Relaxed point defects in ZnAlGeAs3 (Cm)

Each is one defect in a periodic cell, named by the atoms that it adds and removes. Nearby atoms may have rearranged, and its site needn't be the most stable one. Unless it was free, the lattice is the bulk crystal's, which may come from another functional.

One As vacancy (Al8As23Ge8Zn8, charge +3), relaxed in r2SCAN+rVV10:
47
Lattice="-2.4175 -7.982 5.1054 -2.4175 7.982 5.1054 -10.8144 0 -5.1012" pbc="T T T"
Zn -10.794 0.001 -5.075
Al -7.69 -0.005 -3.394
Ge -10.214 -1.993 -1.803
Ge -10.211 1.994 -1.804
Ge -3.311 -0.004 -1.4
As -10.832 -3.989 -0.49
As -10.824 0.002 -0.486
As -10.833 3.986 -0.488
Zn -13.228 -3.989 0.01
Zn -6.656 -2.004 0.041
Zn -13.221 0.001 0.011
Zn -6.659 2.013 0.033
Zn -13.23 3.99 0.011
As -13.793 -1.994 1.209
As -7.189 0.005 1.224
As -13.795 1.994 1.207
As -7.207 -4.029 1.276
As -7.216 4.033 1.277
Al -9.611 -3.988 1.625
Al -9.578 -0.002 1.624
Al -9.619 3.984 1.631
Al -2.945 -1.986 1.703
Al -2.942 1.973 1.712
As -3.553 -3.991 2.95
As -10.233 -1.981 2.886
As -10.23 1.972 2.893
As -10.205 -5.947 2.961
As -3.572 -0.009 2.962
As -3.555 3.98 2.951
As -10.207 5.942 2.969
Ge -5.924 -3.996 3.308
Ge -12.614 -2.042 3.283
Ge -5.958 -0.003 3.275
Ge -12.611 2.039 3.278
Ge -5.926 3.987 3.305
As -13.229 0.001 4.533
As -6.553 -1.982 4.627
As -6.553 1.975 4.629
As -6.634 -5.96 4.661
As -6.638 5.95 4.654
Zn -8.916 -2.32 4.837
Zn -8.915 2.32 4.839
As -2.988 -5.985 6.308
As -2.988 5.984 6.308
Al -5.349 -2.056 6.768
Al -5.349 2.039 6.771
As -5.954 -0.012 7.985

One As vacancy (Al8As23Ge8Zn8, charge -3), relaxed in r2SCAN+rVV10:
47
Lattice="-2.4175 -7.982 5.1054 -2.4175 7.982 5.1054 -10.8144 0 -5.1012" pbc="T T T"
Zn -10.804 -0.004 -5.064
As -11.32 -1.97 -3.752
As -11.304 1.946 -3.726
Ge -10.167 -1.657 -1.524
Ge -10.127 1.669 -1.506
As -10.78 -3.938 -0.501
As -10.766 3.936 -0.496
Zn -6.624 -1.942 -0.043
Zn -6.601 1.949 -0.04
Zn -13.181 -4.044 0.084
Zn -13.174 4.026 0.065
Zn -12.739 -0.006 0.265
Al -10.259 0.011 1.073
As -7.437 0.008 1.136
As -7.196 -3.986 1.172
As -13.808 1.988 1.228
As -7.202 3.983 1.177
Al -9.611 -3.99 1.647
Al -2.902 -1.965 1.688
Al -2.89 1.951 1.701
Al -9.613 3.987 1.663
As -10.23 -1.909 2.797
As -10.232 1.906 2.817
As -10.165 -5.978 2.906
As -3.561 3.993 2.949
As -10.193 5.978 2.903
As -3.56 -3.996 2.964
As -3.545 -0.011 3.033
Ge -6.046 -0.005 3.19
Ge -5.977 -4.007 3.269
Ge -12.602 -2.055 3.323
Ge -12.606 2.049 3.33
Ge -5.977 3.999 3.268
As -6.638 -2.001 4.596
As -13.207 -0.005 4.613
As -6.625 1.994 4.598
As -6.589 5.994 4.65
As -6.574 -5.998 4.658
Zn -9.085 -1.993 4.997
Zn -9.062 1.993 5.006
As -2.999 -1.996 6.33
As -9.577 0.001 6.293
Al -5.384 -2.002 6.738
Al -5.378 2.001 6.747
Al -11.977 -0.005 6.768
As -5.98 -0.004 8.038
Ge -8.383 -0.002 8.392

One As vacancy (Al8As23Ge8Zn8, charge +1), loosely relaxed in r2SCAN+rVV10:
47
Lattice="-2.4175 -7.982 5.1054 -2.4175 7.982 5.1054 -10.8144 0 -5.1012" pbc="T T T"
Al -7.361 -0.006 -3.37
Ge -10.19 -1.985 -1.811
Ge -10.179 1.983 -1.811
As -10.819 -3.976 -0.469
As -10.811 0.003 -0.476
As -10.816 3.971 -0.465
Zn -6.544 -2.036 0.048
Zn -13.226 0.001 0.021
Zn -0.07 0.002 -0.022
Zn -6.546 2.028 0.048
As -13.793 -5.977 1.213
As -13.811 -1.988 1.243
As -7.17 -0.005 1.219
As -13.806 1.989 1.244
As -13.795 5.976 1.208
As -7.196 -4.022 1.295
As -7.2 4.011 1.296
Al -2.966 -1.976 1.636
Al -9.553 -0.002 1.64
Al -2.958 1.968 1.645
Al -9.593 -3.991 1.656
Al -9.594 3.984 1.666
As -3.575 -3.972 2.919
As -10.219 -1.973 2.924
As -10.213 1.964 2.933
As -3.572 3.97 2.919
As -10.163 -5.958 2.989
As -3.559 -0.008 2.954
As -10.172 5.95 2.996
Ge -12.611 -2.017 3.317
Ge -5.954 -0.002 3.288
Ge -12.607 2.01 3.318
Ge -5.954 -4.031 3.361
Ge -5.951 4.031 3.356
As -6.587 -6.051 4.611
As -13.226 -0.002 4.632
As -6.593 6.047 4.598
As -6.539 -1.978 4.654
As -6.537 1.978 4.655
Zn -8.914 -2.266 4.921
Zn -8.911 2.25 4.926
Zn -2.436 -3.971 5.092
Zn -2.431 3.971 5.09
Al -5.379 -1.961 6.835
Al -5.376 1.959 6.838
As -6.136 0.001 8.045
Ge -8.657 0.005 8.081

One As vacancy (Al8As23Ge8Zn8, charge -1), relaxed in r2SCAN+rVV10:
47
Lattice="-2.4175 -7.982 5.1054 -2.4175 7.982 5.1054 -10.8144 0 -5.1012" pbc="T T T"
Zn -10.82 0.002 -5.007
As -11.298 -1.938 -3.638
As -11.287 1.934 -3.622
As -7.814 -1.99 -2.125
As -7.801 1.981 -2.124
Ge -10.179 -1.812 -1.38
Ge -10.161 1.814 -1.372
As -10.756 -4.076 -0.485
As -10.753 4.07 -0.482
Zn -6.553 -2.008 -0.04
Zn -6.545 2.019 -0.036
Zn -13.156 -4.134 0.07
Zn -13.157 4.131 0.061
Al -9.743 0.005 1.034
As -7.243 0.007 1.088
As -7.208 -4.011 1.173
As -13.769 -2.062 1.198
As -13.769 2.062 1.199
As -7.217 4.019 1.168
Al -9.617 -4.043 1.674
Al -2.891 -2.023 1.689
Al -2.887 2.005 1.691
Al -9.622 4.036 1.684
As -10.188 -1.888 2.72
As -10.189 1.875 2.729
As -3.688 -0.01 2.857
As -3.546 -4.022 2.976
As -3.552 4.004 2.967
Ge -5.963 -4.017 3.249
Ge -6.107 -0.003 3.227
Ge -5.968 4.011 3.242
Ge -12.548 -1.964 3.287
Ge -12.551 1.957 3.291
As -6.542 -5.983 4.643
As -6.632 -2.016 4.595
As -13.218 -0.004 4.626
As -6.63 2.011 4.594
As -6.544 5.976 4.643
Zn -9.08 -1.965 4.975
Zn -9.074 1.97 4.988
Zn -2.875 0.001 5.142
As -9.614 -0.003 6.303
Al -5.373 -2.006 6.742
Al -5.368 1.996 6.741
Al -12.008 -0.007 6.81
As -5.95 -0.005 8.061
Ge -8.368 -0.002 8.383

One As vacancy (Al8As23Ge8Zn8, charge +2, atomic moments summing to 0.5 μB), loosely relaxed in r2SCAN+rVV10:
47
Lattice="-2.4175 -7.982 5.1054 -2.4175 7.982 5.1054 -10.8144 0 -5.1012" pbc="T T T"
Al -7.603 -0.003 -3.383
Ge -10.209 -1.994 -1.799
Ge -10.204 1.999 -1.798
As -10.831 -3.99 -0.476
As -10.817 0.004 -0.479
As -10.831 3.989 -0.471
Zn -6.589 -2.03 0.047
Zn -13.221 0.001 0.019
Zn -0.012 0.002 0.013
Zn -6.591 2.032 0.044
As -13.795 -5.98 1.211
As -13.795 -1.996 1.222
As -7.177 0 1.215
As -13.793 1.997 1.22
As -13.797 5.98 1.21
As -7.206 -4.031 1.29
As -7.211 4.028 1.292
Al -9.605 -3.99 1.642
Al -9.562 0 1.633
Al -9.608 3.99 1.649
Al -2.951 -1.974 1.666
Al -2.947 1.962 1.675
As -3.564 -3.984 2.923
As -10.219 -1.976 2.91
As -10.216 1.972 2.913
As -3.566 3.971 2.922
As -10.193 -5.949 2.983
As -3.565 -0.01 2.961
As -10.196 5.948 2.989
Ge -5.94 -4.013 3.339
Ge -12.607 -2.032 3.296
Ge -5.956 -0.006 3.278
Ge -12.604 2.029 3.293
Ge -5.94 4.003 3.337
As -6.613 -5.993 4.644
As -6.54 -1.977 4.642
As -13.235 0 4.563
As -6.537 1.968 4.646
As -6.617 5.979 4.638
Zn -8.905 -2.29 4.885
Zn -8.902 2.291 4.881
Zn -2.429 -3.981 5.09
Zn -2.432 3.985 5.091
Al -5.356 -2.001 6.804
Al -5.353 1.984 6.81
As -6.013 -0.012 8.043
Ge -8.42 -0.004 8.383

One As vacancy (Al8As23Ge8Zn8, charge -2, atomic moments summing to 0.5 μB), loosely relaxed in r2SCAN+rVV10:
47
Lattice="-2.4175 -7.982 5.1054 -2.4175 7.982 5.1054 -10.8144 0 -5.1012" pbc="T T T"
Zn -10.837 -0.001 -5.036
As -11.316 -1.985 -3.749
As -11.303 1.978 -3.739
As -7.853 -1.98 -2.153
As -7.842 1.967 -2.141
Ge -10.25 -1.683 -1.464
Ge -10.242 1.679 -1.452
As -10.752 -3.991 -0.51
As -10.739 3.988 -0.51
Zn -6.611 -1.992 -0.056
Zn -13.146 -4.09 0.013
Zn -6.59 1.997 -0.047
Zn -13.138 4.094 0
As -7.254 0.005 1.147
As -7.226 -3.998 1.194
As -13.754 -2.059 1.225
Al -9.748 0.003 1.214
As -13.743 2.061 1.215
As -7.221 3.998 1.195
Al -2.889 -2.014 1.644
Al -2.88 1.997 1.646
Al -9.646 -4.04 1.677
Al -9.639 4.03 1.681
As -10.174 -1.927 2.824
As -10.176 1.918 2.832
As -3.557 -4 2.944
As -3.595 -0.009 2.884
As -3.557 3.986 2.933
Ge -6.034 -0.003 3.241
Ge -5.972 -4.01 3.257
Ge -12.546 -1.995 3.333
Ge -12.551 1.992 3.333
Ge -5.97 4.004 3.262
As -6.577 -5.988 4.631
As -6.602 -2.007 4.612
As -13.223 -0.002 4.63
As -6.598 2.002 4.615
As -6.588 5.987 4.63
Zn -9.048 -1.991 5.035
Zn -9.04 1.994 5.04
Zn -2.743 -0.005 5.165
As -9.607 0 6.3
Al -5.356 -2.007 6.747
Al -5.346 2.001 6.747
Al -12.006 -0.006 6.803
As -5.96 -0.004 8.039
Ge -8.377 -0.003 8.379

One As vacancy (Al8As23Ge8Zn8, charge -4, atomic moments summing to 0.5 μB), relaxed in r2SCAN+rVV10:
47
Lattice="-2.4175 -7.982 5.1054 -2.4175 7.982 5.1054 -10.8144 0 -5.1012" pbc="T T T"
Zn -10.816 -0.004 -5.077
Ge -10.197 -1.575 -1.553
Ge -10.193 1.582 -1.562
As -10.769 -3.884 -0.513
As -10.76 3.878 -0.509
As -4.196 -1.975 -0.427
As -4.187 1.972 -0.422
Zn -6.677 -1.91 -0.04
Zn -6.662 1.92 -0.039
Zn -13.17 -3.994 0.05
Zn -13.165 3.994 0.056
Zn -12.669 -0.003 0.182
Al -10.22 -0.005 1.077
As -7.584 0.009 1.127
As -7.204 -3.98 1.19
As -13.797 -1.967 1.242
As -13.798 1.961 1.24
As -7.2 3.979 1.199
As -13.718 -5.99 1.304
As -13.724 5.986 1.308
Al -9.627 -3.982 1.652
Al -2.873 -1.943 1.703
Al -2.866 1.934 1.709
Al -9.621 3.97 1.659
As -10.233 -1.917 2.842
As -10.236 1.903 2.843
As -10.204 -5.981 2.893
As -10.213 5.972 2.889
As -3.57 -3.987 2.953
As -3.562 3.984 2.95
Ge -5.975 -0.004 3.111
As -3.38 -0.01 3.121
Ge -5.993 -3.999 3.296
Ge -12.604 -2.075 3.344
Ge -12.609 2.064 3.345
Ge -5.984 3.994 3.3
As -6.607 -1.977 4.604
As -13.209 -0.005 4.622
As -6.604 1.972 4.605
Zn -9.052 -2.002 5.022
Zn -9.045 2.001 5.019
As -9.578 0.001 6.3
Al -5.373 -2.01 6.744
Al -5.373 2.007 6.749
Al -11.978 -0.006 6.772
As -5.996 -0.004 8.031
Ge -8.399 -0.004 8.407

One Zn vacancy (Al8As24Ge8Zn7, charge -2), loosely relaxed in r2SCAN+rVV10:
47
Lattice="-2.4175 -7.982 5.1054 -2.4175 7.982 5.1054 -10.8144 0 -5.1012" pbc="T T T"
Ge -10.235 -2.005 -1.853
Ge -10.23 2.01 -1.847
As -10.834 -4.004 -0.477
As -10.796 0.003 -0.464
As -10.841 4.008 -0.474
Zn -6.593 -1.995 -0.021
Zn -13.223 0.001 0.013
Zn -6.589 1.998 -0.023
As -13.708 -6.245 1.126
As -13.724 6.252 1.12
As -7.188 -3.98 1.232
As -13.799 -2.022 1.229
As -7.177 0.002 1.223
As -13.798 2.024 1.228
As -7.188 3.981 1.229
Al -2.856 -2.002 1.637
Al -2.849 1.984 1.638
Al -9.596 -4.002 1.656
Al -9.576 -0.001 1.67
Al -9.597 4.002 1.654
As -10.218 -5.995 2.94
As -3.545 -3.992 2.924
As -10.203 -2.002 2.939
As -3.558 -0.009 2.92
As -10.199 2.001 2.94
As -3.546 3.978 2.921
As -10.221 5.993 2.939
Ge -5.946 -3.987 3.305
Ge -12.616 -1.943 3.342
Ge -5.953 -0.005 3.303
Ge -12.611 1.947 3.339
Ge -5.947 3.975 3.304
As -6.582 -5.995 4.63
As -13.468 0.007 4.624
As -6.586 5.983 4.628
As -6.594 -1.988 4.652
As -6.593 1.98 4.655
Zn -9.028 -1.991 5.105
Zn -9.029 1.993 5.108
Zn -2.469 -4.097 5.175
Zn -2.479 4.104 5.172
As -9.661 -0.001 6.319
Al -12.091 0 6.694
Al -5.378 -1.931 6.821
Al -5.376 1.916 6.827
As -5.933 -0.012 8.238
Ge -8.357 -0.007 8.366

One Zn vacancy (Al8As24Ge8Zn7, charge -1, atomic moments summing to 0.5 μB), loosely relaxed in r2SCAN+rVV10:
47
Lattice="-2.4175 -7.982 5.1054 -2.4175 7.982 5.1054 -10.8144 0 -5.1012" pbc="T T T"
As -11.349 -1.678 -3.935
As -11.331 1.656 -3.934
Ge -10.205 -1.953 -1.811
Ge -10.215 2.001 -1.809
As -10.813 -3.995 -0.491
As -10.816 4.029 -0.476
As -10.805 0.019 -0.427
Zn -13.238 -4.141 0.031
Zn -6.606 -2.001 -0.02
Zn -6.598 2.003 -0.028
As -7.186 -3.984 1.232
As -13.792 -2.068 1.218
As -7.174 0.003 1.206
As -13.795 2.073 1.216
As -7.186 3.981 1.23
Al -2.914 1.947 1.648
Al -9.591 -3.981 1.661
Al -2.924 -1.991 1.659
Al -9.558 0.007 1.688
Al -9.586 4.002 1.665
As -10.214 -5.986 2.925
As -3.552 -4.022 2.931
As -10.189 -1.991 2.948
As -3.602 -0.018 2.947
As -10.183 2.007 2.946
As -3.554 3.978 2.907
As -10.21 6.011 2.925
Ge -5.958 -3.992 3.31
Ge -12.598 -1.937 3.32
Ge -5.993 -0.013 3.303
Ge -12.588 1.969 3.312
Ge -5.958 3.962 3.311
As -6.593 -6.009 4.615
As -13.438 0.023 4.589
As -6.598 5.977 4.619
As -6.6 -1.995 4.651
As -6.597 1.971 4.658
Zn -9.024 -1.995 5.116
Zn -2.425 0.002 5.118
Zn -9.025 1.995 5.116
Zn -2.441 4.14 5.103
As -9.648 -0.001 6.316
Al -12.074 0.013 6.675
Al -5.373 -1.94 6.805
Al -5.37 1.9 6.821
As -5.916 -0.031 8.243
Ge -8.347 -0.019 8.359

One Al vacancy (Al7As24Ge8Zn8, charge -3), loosely relaxed in r2SCAN+rVV10:
47
Lattice="-2.4175 -7.982 5.1054 -2.4175 7.982 5.1054 -10.8144 0 -5.1012" pbc="T T T"
Ge -10.081 -2.032 -1.784
Ge -10.075 2.029 -1.784
As -10.792 -4.015 -0.453
As -10.801 -0.001 -0.485
As -10.792 4.02 -0.457
Zn -6.685 -1.992 -0.142
Zn -6.675 2.019 -0.145
Zn -13.21 -4.017 0.01
Zn -13.221 0.003 0.007
Zn -13.209 4.028 0.007
As -7.21 -3.974 1.191
As -13.796 -2.008 1.23
As -7.19 0.014 1.181
As -13.793 2.016 1.229
As -7.217 3.991 1.19
As -13.788 -6.006 1.261
As -13.789 6.016 1.257
Al -2.954 -1.995 1.634
Al -2.954 2.002 1.639
Al -9.613 -4.088 1.738
Al -9.59 -0.002 1.663
Al -9.619 4.082 1.737
As -10.167 -6.235 2.761
As -10.176 6.223 2.763
As -3.583 -3.987 2.929
As -10.205 -2.016 2.935
As -3.59 0.001 2.926
As -10.204 2.01 2.932
As -3.59 3.992 2.931
Ge -6.001 -3.984 3.281
Ge -6.002 0.003 3.278
Ge -6.009 3.992 3.28
Ge -12.614 -1.914 3.358
Ge -12.614 1.916 3.359
As -6.609 -5.998 4.612
As -6.647 -1.977 4.637
As -6.646 1.987 4.636
As -6.615 6.01 4.609
As -12.97 0.002 4.893
Zn -15.435 0.008 5.136
Zn -9.105 -1.872 5.168
Zn -9.102 1.892 5.165
As -9.921 0.013 6.439
Al -5.373 -1.973 6.765
Al -5.371 1.979 6.762
As -5.935 0.003 8.1
Ge -8.397 0.005 8.288

One Al vacancy (Al7As24Ge8Zn8, charge -2, atomic moments summing to 0.6 μB), loosely relaxed in r2SCAN+rVV10:
47
Lattice="-2.4175 -7.982 5.1054 -2.4175 7.982 5.1054 -10.8144 0 -5.1012" pbc="T T T"
Ge -10.103 -2.058 -1.772
Ge -10.078 1.994 -1.793
As -10.809 -4.046 -0.458
As -10.796 -0.017 -0.489
As -10.774 4.01 -0.473
Zn -6.673 -1.975 -0.122
Zn -6.656 2.034 -0.101
Zn -13.22 -4.017 0.015
Zn -13.217 0.003 0.003
Zn -13.196 4.007 0.006
As -7.208 -3.965 1.194
As -7.19 0.017 1.194
As -7.238 4.009 1.213
As -13.77 6.001 1.248
As -13.778 -6.019 1.251
Al -2.946 -1.995 1.637
Al -9.607 -4.087 1.713
Al -9.591 -0.009 1.669
Al -2.944 1.998 1.654
Al -9.643 4.09 1.737
As -10.132 -6.199 2.827
As -10.202 6.207 2.816
As -3.587 -3.977 2.939
As -10.218 -2.027 2.933
As -3.582 -0.003 2.93
As -10.21 2.009 2.932
As -3.585 3.988 2.939
Ge -6.005 -3.977 3.285
Ge -12.63 -1.925 3.327
Ge -5.995 0.013 3.281
Ge -12.62 1.903 3.333
Ge -6.001 4.008 3.283
As -6.604 -5.98 4.63
As -6.64 -1.963 4.64
As -6.623 2 4.635
As -6.617 6.015 4.616
As -12.989 -0.013 4.84
Zn -9.109 -1.91 5.138
Zn -15.461 -0.005 5.123
Zn -9.069 1.945 5.126
As -2.997 -2.008 6.308
As -2.993 2.009 6.317
As -9.868 0.051 6.391
Al -5.382 -1.978 6.775
Al -5.38 1.987 6.777
As -5.961 0.002 8.088
Ge -8.412 0.024 8.315

One Ge vacancy (Al8As24Ge7Zn8, charge -4), loosely relaxed in r2SCAN+rVV10:
47
Lattice="-2.4175 -7.982 5.1054 -2.4175 7.982 5.1054 -10.8144 0 -5.1012" pbc="T T T"
Ge -10.158 -1.999 -1.843
Ge -10.157 1.994 -1.839
As -10.798 -4.001 -0.473
As -10.798 -0.001 -0.476
As -10.799 4.001 -0.475
Zn -6.466 -2.034 0.029
Zn -6.455 2.033 0.023
As -7.162 -4.008 1.248
As -7.163 0 1.218
As -7.168 4.003 1.244
Al -3.073 -2.047 1.588
Al -3.071 2.043 1.583
Al -9.545 -4.016 1.674
Al -9.549 -0.003 1.658
Al -9.55 4.006 1.674
As -10.161 -6.025 2.94
As -3.597 -4.027 2.931
As -10.181 -2.004 2.935
As -3.592 0 2.904
As -10.184 1.993 2.94
As -3.606 4.023 2.921
As -10.161 6.013 2.941
Ge -12.59 -1.979 3.283
Ge -5.992 -0.002 3.339
Ge -12.595 1.974 3.282
Ge -6.01 -4.07 3.401
Ge -6.018 4.069 3.399
As -6.518 -6.172 4.504
As -6.532 6.162 4.515
As -6.619 -2 4.649
As -13.25 -0.002 4.646
As -6.616 2 4.649
Zn -2.436 -4.025 5.085
Zn -2.43 0.004 5.077
Zn -2.438 4.037 5.073
Zn -9.09 -1.855 5.187
Zn -9.088 1.853 5.192
As -3.034 -6.02 6.318
As -3.004 -2.008 6.308
As -2.999 2.021 6.301
As -3.039 6.026 6.316
As -9.446 -0.004 6.637
Al -11.82 -0.006 6.685
Al -5.411 -1.86 6.835
Al -5.404 1.864 6.832
As -6.313 0.005 8.036
Zn -4.914 0.005 10.022

One Ge vacancy (Al8As24Ge7Zn8, charge -3, atomic moments summing to 0.5 μB), relaxed in r2SCAN+rVV10:
47
Lattice="-2.4175 -7.982 5.1054 -2.4175 7.982 5.1054 -10.8144 0 -5.1012" pbc="T T T"
As -7.775 1.98 -2.117
Ge -10.197 -1.999 -1.842
Ge -10.192 1.996 -1.844
As -10.8 -4 -0.469
As -10.808 0 -0.47
As -10.803 3.998 -0.47
Zn -6.458 -2.023 0.025
Zn -6.448 2.03 0.034
As -13.799 -2.02 1.216
As -7.162 -0.001 1.212
As -13.784 2.022 1.21
As -7.18 -3.971 1.27
As -7.182 3.977 1.263
Al -3.089 -2.032 1.557
Al -3.089 2.027 1.557
Al -9.564 -4.019 1.685
Al -9.547 0.001 1.667
Al -9.564 4.007 1.683
As -3.595 -4.02 2.92
As -3.593 -0.004 2.898
As -3.6 4.012 2.92
As -10.172 -1.999 2.955
As -10.165 1.993 2.971
As -10.198 5.992 2.981
Ge -12.58 -1.982 3.294
Ge -5.991 -0.005 3.33
Ge -12.575 1.975 3.296
Ge -6.002 -4.062 3.4
Ge -6.009 4.054 3.395
As -6.54 -6.161 4.464
As -6.551 6.145 4.466
As -6.573 -2 4.654
As -13.233 -0.002 4.658
As -6.565 1.993 4.66
Zn -2.434 -4.025 5.075
Zn -2.438 -0.002 5.082
Zn -2.434 4.038 5.076
Zn -9.014 -1.969 5.175
Zn -8.992 1.992 5.182
As -3.054 -6.018 6.304
As -3.057 6.027 6.304
As -9.56 0.003 6.422
Al -5.387 -1.874 6.845
Al -11.943 -0.004 6.784
Al -5.37 1.868 6.846
As -6.252 0.001 8.035
Zn -4.897 0.004 10.044

One interstitial As atom (Al8As25Ge8Zn8, charge +1), loosely relaxed in r2SCAN+rVV10:
49
Lattice="-2.4175 -7.982 5.1054 -2.4175 7.982 5.1054 -10.8144 0 -5.1012" pbc="T T T"
Zn -10.813 -0.02 -5.037
Al -7.242 -0.039 -3.363
As -7.883 -2.011 -2.077
Ge -10.244 2.029 -1.827
Ge -10.253 -2.006 -1.718
Ge -3.523 0.024 -1.602
As -10.869 -4.07 -0.496
As -10.86 0.068 -0.504
As -4.252 -1.995 -0.386
As -10.834 3.982 -0.436
Zn -6.575 2.044 -0.085
Zn -6.689 -1.991 0.045
Zn -13.235 3.993 0.074
As -7.168 -4.055 1.209
As -7.17 0.074 1.213
As -13.809 5.98 1.277
As -7.251 3.809 1.478
Al -9.57 -4.144 1.556
Al -9.576 0.124 1.555
Al -2.954 -1.993 1.688
Al -2.945 2.047 1.729
Al -9.686 3.98 1.762
As -10.489 -2.01 2.259
As -3.546 -4 2.931
As -3.536 0.018 2.929
As -10.263 -5.987 2.957
As -10.287 1.951 2.971
As -3.59 4.019 3.012
Ge -5.917 -4.019 3.267
Ge -12.704 -2.01 3.296
Ge -5.907 0.038 3.262
Ge -12.683 1.939 3.282
Ge -5.945 3.981 3.48
Zn -8.833 -1.963 3.956
As -6.543 -1.982 4.532
As -6.586 -5.908 4.708
As -13.252 -0.015 4.664
As -6.587 1.938 4.69
Zn -8.986 1.956 5.022
Zn -2.454 -3.964 5.112
Zn -2.441 -0.042 5.115
As -10.304 -1.982 5.766
As -3.009 -5.96 6.298
As -3.126 -2.004 6.323
As -3.022 1.951 6.296
As -9.643 0.201 6.596
Al -5.501 -1.988 6.797
Al -5.377 1.96 6.824
As -6.004 -0.01 8.115

One interstitial As atom (Al8As25Ge8Zn8, charge +3), loosely relaxed in r2SCAN+rVV10:
49
Lattice="-2.4175 -7.982 5.1054 -2.4175 7.982 5.1054 -10.8144 0 -5.1012" pbc="T T T"
Al -7.331 0.085 -3.374
As -7.899 2.043 -2.125
Ge -10.247 -2.005 -1.815
Ge -10.284 1.988 -1.768
As -10.85 -3.974 -0.458
As -10.845 -0.035 -0.455
As -10.913 3.983 -0.465
As -4.244 -1.997 -0.42
Zn -6.608 1.937 -0.101
Zn -6.653 -1.993 0.021
Zn -0.09 -0.001 0.029
As -7.222 -4.013 1.223
As -7.217 0.021 1.226
As -7.24 3.924 1.26
Al -9.604 -4.048 1.657
Al -2.987 -2.003 1.702
Al -9.601 0.027 1.66
Al -2.973 2.009 1.651
Al -9.738 3.882 1.731
As -3.569 -4.024 2.925
As -10.286 -2.01 2.911
As -3.556 0.027 2.919
As -3.62 3.983 2.938
As -10.325 1.922 2.975
As -10.246 5.969 2.977
Ge -5.942 -4.054 3.249
Ge -12.767 -2.01 3.23
Ge -5.928 0.064 3.246
Ge -12.712 1.989 3.325
Ge -5.982 4.038 3.37
As -6.627 -5.98 4.623
As -6.346 -1.989 4.559
As -13.326 -0.009 4.628
As -6.628 1.995 4.61
Zn -8.613 -1.948 4.919
Zn -9.024 2.059 4.997
Zn -2.442 -4.005 5.089
Zn -2.437 0.005 5.087
Zn -2.517 3.986 5.134
As -10.935 -1.989 5.568
As -3.061 -2 6.244
As -3.009 -5.971 6.331
As -3.021 1.969 6.316
As -3.042 5.984 6.324
As -9.67 0.1 6.386
Al -5.398 -1.999 6.837
Al -5.399 1.986 6.751
As -6.025 0.006 8.043
Ge -8.394 -0.043 8.486

One interstitial As atom (Al8As25Ge8Zn8, charge -1), loosely relaxed in r2SCAN+rVV10:
49
Lattice="-2.4175 -7.982 5.1054 -2.4175 7.982 5.1054 -10.8144 0 -5.1012" pbc="T T T"
Ge -10.203 1.946 -1.873
Ge -10.558 -2.032 -1.802
As -10.894 -4.065 -0.464
As -10.873 0.019 -0.468
As -4.187 1.88 -0.483
As -10.775 3.929 -0.495
Zn -6.579 1.9 -0.097
Zn -13.219 4.06 -0.017
Zn -6.668 -1.998 0.353
As -7.104 3.898 1.094
As -0.914 -2.024 1.181
As -7.258 -4.073 1.287
As -7.251 0.064 1.309
Al -9.654 -4.05 1.668
Al -3.207 -2.018 1.661
Al -9.65 0.012 1.674
Al -2.98 1.935 1.657
Al -9.475 4.031 1.67
As -11.173 5.965 1.825
As -10.22 -6.091 2.897
As -10.234 -2.02 2.906
As -10.223 2.057 2.89
As -3.531 3.972 2.887
As -3.678 -4.018 2.96
As -3.667 -0.014 2.957
As -9.067 5.961 3.116
Ge -12.622 1.991 3.235
Ge -5.935 3.983 3.214
Ge -12.629 -2.019 3.289
Ge -6.053 -4.069 3.352
Ge -6.039 0.034 3.37
As -6.649 -2.019 4.623
As -13.201 0.01 4.617
As -6.599 2.073 4.634
As -6.615 5.97 4.557
Zn -8.995 2.066 5.001
Zn -2.488 -4.048 5.116
Zn -9.059 -2.01 5.071
Zn -2.465 0.029 5.11
Zn -2.414 7.872 5.093
As -9.516 0.07 6.197
As -3.027 -6.087 6.272
As -2.986 -2.005 6.289
As -3.027 2.057 6.272
Al -5.37 -2.018 6.714
Al -11.89 -0.084 6.778
Al -5.394 2.014 6.77
As -5.948 -0.027 8.001
Ge -8.35 -0.034 8.317

One interstitial As atom (Al8As25Ge8Zn8, charge -3), loosely relaxed in r2SCAN+rVV10:
49
Lattice="-2.4175 -7.982 5.1054 -2.4175 7.982 5.1054 -10.8144 0 -5.1012" pbc="T T T"
As -11.4 1.986 -3.822
As -11.397 -1.907 -3.744
Al -7.479 -0.042 -3.406
Ge -9.687 1.044 -2.342
As -7.795 -2.03 -2.045
Ge -10.208 -2.114 -1.624
As -8.718 2.951 -1.3
As -10.885 -0.084 -0.46
As -4.121 -1.877 -0.408
As -10.942 4.115 -0.428
As -10.845 -4.092 -0.337
Zn -6.508 -1.906 0.034
Zn -6.631 2.012 0.077
As -7.184 -3.872 1.19
As -13.793 2.056 1.238
As -13.818 -2.007 1.26
As -7.248 0.031 1.263
As -7.231 4.018 1.304
Al -9.656 0.06 1.649
Al -9.678 4.064 1.639
Al -2.908 2.022 1.747
Al -9.644 -4.029 1.845
Al -2.959 -1.928 1.753
As -8.923 -6.14 2.707
As -10.214 2.049 2.946
As -3.564 -3.972 2.952
As -10.214 -1.907 2.95
As -3.651 0.051 3.007
As -3.619 4.017 2.997
Ge -5.971 -3.984 3.275
Ge -6.05 0.051 3.342
Ge -12.608 2.002 3.346
Ge -12.638 -1.971 3.377
Ge -6.017 4.085 3.371
As -6.588 -2.007 4.627
As -13.344 0.022 4.576
As -6.54 -5.938 4.727
As -6.661 2.059 4.681
Zn -2.564 -7.923 5.038
Zn -2.456 -4.029 5.148
Zn -8.98 -2.046 5.084
Zn -2.472 0.003 5.161
Zn -9.109 2 5.166
Zn -2.497 4.131 5.183
As -9.703 -0.097 6.251
Al -5.391 -2.013 6.773
Al -5.367 2.025 6.769
As -6.048 0.007 7.967
Ge -8.45 0.06 8.336
